Relaxed surfaces of Pd5MgSe (P4/mmm)

Miller indices refer to the conventional cell with roughly a = 4.0 Å, c = 7.0 Å. A slab's termination, or an adsorbate's site, needn't be the most stable one. Unless it was free, the lattice is the bulk crystal's, which may come from another functional.

A (001) slab (4 Mg, 20 Pd and 4 Se atoms), relaxed in r2SCAN:
28
Lattice="5.6432 0 0 0 5.6432 0 0 0 28.3638" pbc="T T F"
Se 0 0 7.435
Pd 1.463 1.463 8.714
Pd 4.18 1.463 8.714
Pd 1.463 4.18 8.714
Pd 4.18 4.18 8.714
Mg 2.822 0 10.617
Mg 0 2.822 10.617
Pd 0 0 10.667
Pd 2.822 2.822 10.687
Pd 1.401 1.401 12.624
Pd 4.242 1.401 12.624
Pd 1.401 4.242 12.624
Pd 4.242 4.242 12.624
Se 2.822 2.822 14.134
Se 0 0 14.23
Pd 1.421 1.421 15.74
Pd 4.222 1.421 15.74
Pd 1.421 4.222 15.74
Pd 4.222 4.222 15.74
Pd 0 0 17.677
Mg 2.822 0 17.747
Mg 0 2.822 17.747
Pd 2.822 2.822 17.697
Pd 1.358 1.358 19.65
Pd 4.285 1.358 19.65
Pd 1.358 4.285 19.65
Pd 4.285 4.285 19.65
Se 2.822 2.822 20.929

A (001) slab with H added as an adsorbate (1 H, 8 Mg, 40 Pd and 8 Se atoms), relaxed in r2SCAN with the first 30 atoms held:
57
Lattice="5.6432 5.6432 0 -5.6432 5.6432 0 0 0 28.3638" pbc="T T F"
Se 0 0 6.185
Se 0 5.643 6.185
Pd -1.463 1.463 7.464
Pd 1.463 1.463 7.464
Pd -4.18 4.18 7.464
Pd -1.463 4.18 7.464
Pd 1.463 4.18 7.464
Pd 4.18 4.18 7.464
Pd -1.463 7.107 7.464
Pd 1.463 7.107 7.464
Pd 0 0 9.417
Pd -2.822 2.822 9.437
Mg 0 2.822 9.367
Pd 2.822 2.822 9.437
Mg -2.822 5.643 9.367
Pd 0 5.643 9.417
Mg 2.822 5.643 9.367
Mg 0 8.465 9.367
Pd -1.401 1.401 11.374
Pd 1.401 1.401 11.374
Pd -4.242 4.242 11.374
Pd -1.401 4.242 11.374
Pd 1.401 4.242 11.374
Pd 4.242 4.242 11.374
Pd -1.401 7.044 11.374
Pd 1.401 7.044 11.374
Se -2.822 2.822 12.884
Se 2.822 2.822 12.884
Se 0 0 12.98
Se 0 5.643 12.98
Pd -1.419 1.419 14.498
Pd 1.419 1.419 14.498
Pd -4.224 4.224 14.498
Pd -1.42 4.223 14.492
Pd 1.42 4.223 14.492
Pd 4.224 4.224 14.498
Pd -1.42 7.064 14.492
Pd 1.42 7.064 14.492
Pd 0 0 16.438
Pd -2.822 2.822 16.446
Pd 2.822 2.822 16.446
Pd 0 5.643 16.436
Mg 0 2.833 16.496
Mg -2.81 5.643 16.496
Mg 2.81 5.643 16.496
Mg 0 8.454 16.496
Pd -1.373 1.373 18.418
Pd 1.373 1.373 18.418
Pd -4.27 4.27 18.418
Pd -1.363 4.28 18.401
Pd 1.363 4.28 18.401
Pd 4.27 4.27 18.418
Pd -1.363 7.006 18.401
Pd 1.363 7.006 18.401
H 0 0 18.453
Se -2.822 2.822 19.71
Se 2.822 2.822 19.71

A (001) slab with H added as an adsorbate (1 H, 8 Mg, 40 Pd and 8 Se atoms), relaxed in r2SCAN with the first 30 atoms held:
57
Lattice="5.6432 5.6432 0 -5.6432 5.6432 0 0 0 28.3638" pbc="T T F"
Se 0 0 6.185
Se 0 5.643 6.185
Pd -1.463 1.463 7.464
Pd 1.463 1.463 7.464
Pd -4.18 4.18 7.464
Pd -1.463 4.18 7.464
Pd 1.463 4.18 7.464
Pd 4.18 4.18 7.464
Pd -1.463 7.107 7.464
Pd 1.463 7.107 7.464
Pd 0 0 9.417
Pd -2.822 2.822 9.437
Mg 0 2.822 9.367
Pd 2.822 2.822 9.437
Mg -2.822 5.643 9.367
Pd 0 5.643 9.417
Mg 2.822 5.643 9.367
Mg 0 8.465 9.367
Pd -1.401 1.401 11.374
Pd 1.401 1.401 11.374
Pd -4.242 4.242 11.374
Pd -1.401 4.242 11.374
Pd 1.401 4.242 11.374
Pd 4.242 4.242 11.374
Pd -1.401 7.044 11.374
Pd 1.401 7.044 11.374
Se -2.822 2.822 12.884
Se 2.822 2.822 12.884
Se 0 0 12.98
Se 0 5.643 12.98
Pd -1.415 1.419 14.498
Pd 1.415 1.419 14.498
Pd -4.215 4.226 14.488
Pd -1.415 4.224 14.498
Pd 1.415 4.224 14.498
Pd 4.215 4.226 14.488
Pd -1.428 7.06 14.488
Pd 1.428 7.06 14.488
Pd -2.809 2.822 16.443
Pd 2.809 2.822 16.443
Pd 0 5.665 16.444
Mg 0 8.465 16.433
Pd 0 11.264 16.444
Mg 0 2.822 16.517
Mg -2.822 5.643 16.503
Mg 2.822 5.643 16.503
Pd -1.364 4.312 18.395
Pd 1.364 4.312 18.395
Pd -4.279 6.975 18.395
Pd -1.365 7.049 18.434
Pd 1.365 7.049 18.434
Pd 4.279 6.975 18.395
Pd -1.365 9.88 18.434
Pd 1.365 9.88 18.434
H 0 8.465 18.588
Se -2.723 2.822 19.72
Se 2.723 2.822 19.72

A (001) slab with CO added as an adsorbate (1 C, 8 Mg, 1 O, 40 Pd and 8 Se atoms), relaxed in r2SCAN with the first 30 atoms held:
58
Lattice="5.6432 5.6432 0 -5.6432 5.6432 0 0 0 28.3638" pbc="T T F"
Se 0 0 6.185
Se 0 5.643 6.185
Pd -1.463 1.463 7.464
Pd 1.463 1.463 7.464
Pd -4.18 4.18 7.464
Pd -1.463 4.18 7.464
Pd 1.463 4.18 7.464
Pd 4.18 4.18 7.464
Pd -1.463 7.107 7.464
Pd 1.463 7.107 7.464
Pd 0 0 9.417
Pd -2.822 2.822 9.437
Mg 0 2.822 9.367
Pd 2.822 2.822 9.437
Mg -2.822 5.643 9.367
Pd 0 5.643 9.417
Mg 2.822 5.643 9.367
Mg 0 8.465 9.367
Pd -1.401 1.401 11.374
Pd 1.401 1.401 11.374
Pd -4.242 4.242 11.374
Pd -1.401 4.242 11.374
Pd 1.401 4.242 11.374
Pd 4.242 4.242 11.374
Pd -1.401 7.044 11.374
Pd 1.401 7.044 11.374
Se -2.822 2.822 12.884
Se 2.822 2.822 12.884
Se 0 0 12.98
Se 0 5.643 12.98
Pd -1.421 1.42 14.502
Pd 1.421 1.42 14.502
Pd -4.222 4.221 14.502
Pd -1.42 4.221 14.499
Pd 1.42 4.221 14.499
Pd 4.222 4.221 14.502
Pd -1.421 7.062 14.499
Pd 1.421 7.062 14.499
Pd 0 5.641 16.449
Pd 0 11.284 16.416
Mg 0 2.838 16.492
Mg -2.803 5.642 16.491
Mg 2.803 5.642 16.491
Mg 0 8.444 16.491
Pd -2.822 8.463 16.459
Pd 2.822 8.463 16.459
Pd -1.375 4.265 18.399
Pd 1.375 4.265 18.399
Pd -4.287 6.996 18.424
Pd -1.375 7.015 18.399
Pd 1.375 7.015 18.399
Pd 4.287 6.996 18.424
Pd -1.357 9.926 18.421
Pd 1.357 9.926 18.421
C 0 11.28 19.479
Se -2.822 8.462 19.732
Se 2.822 8.462 19.732
O 0 11.279 20.66
